Relaxed structures: HfTiGe4

Films of HfTiGe4 with (010) faces were cut to different thicknesses. Each has the bulk's composition, and bare surfaces. Indices refer to the conventional cell of the ordered crystal (Amm2). The in-plane lattice was held at the bulk's, and all atoms relaxed.

The (010) surface of HfTiGe4 (Amm2), 3.7 Å film, relaxed in PBEsol (GPAW):
12
Lattice="14.4285 0 0 0 3.7174 0 0 0 14.8555" pbc="T T F"
Ge 13.664 1.859 5.572
Ge 11.913 0 5.655
Ge 2.511 0 6.643
Ge 9.017 1.859 6.633
Ti 11.502 1.859 7.342
Hf 14.313 0 7.356
Hf 7.099 0 7.499
Ti 4.288 1.859 7.513
Ge 9.725 0 8.213
Ge 1.803 1.859 8.222
Ge 4.698 0 9.2
Ge 6.45 1.859 9.283

The (010) surface of HfTiGe4 (Amm2), 5.6 Å film, relaxed in PBEsol (GPAW):
18
Lattice="14.4285 0 0 0 3.7174 0 0 0 16.7109" pbc="T T F"
Ge 11.82 0 6.338
Ge 9.227 1.859 6.44
Ge 2.385 0 6.46
Hf 7.079 0 6.509
Ti 4.379 1.859 6.636
Ge 13.493 1.859 6.581
Hf 0.07 0 8.355
Ge 4.714 0 8.355
Ge 9.291 0 8.355
Ge 2.234 1.859 8.355
Ge 6.674 1.859 8.355
Ti 11.297 1.859 8.355
Ti 4.379 1.859 10.075
Ge 13.493 1.859 10.13
Hf 7.079 0 10.202
Ge 2.385 0 10.251
Ge 9.227 1.859 10.271
Ge 11.82 0 10.373

The (010) surface of HfTiGe4 (Amm2), 7.4 Å film, relaxed in PBEsol (GPAW):
24
Lattice="14.4285 0 0 0 3.7174 0 0 0 18.5664" pbc="T T F"
Ge 13.525 1.859 6.166
Ge 11.845 0 6.314
Ge 2.4 0 6.424
Ge 9.204 1.859 6.495
Hf 7.054 0 6.704
Ti 4.39 1.859 6.784
Hf 14.357 0 8.119
Ge 2.12 1.859 8.204
Ge 9.352 0 8.324
Ti 11.408 1.859 8.304
Ge 4.714 0 8.523
Ge 6.613 1.859 8.566
Ge 11.928 0 10.043
Ge 13.828 1.859 10.001
Ge 2.137 0 10.243
Ti 4.194 1.859 10.262
Hf 7.143 0 10.447
Ge 9.334 1.859 10.362
Ti 11.604 1.859 11.783
Hf 14.268 0 11.863
Ge 9.614 0 12.142
Ge 1.99 1.859 12.072
Ge 4.631 0 12.252
Ge 6.31 1.859 12.4
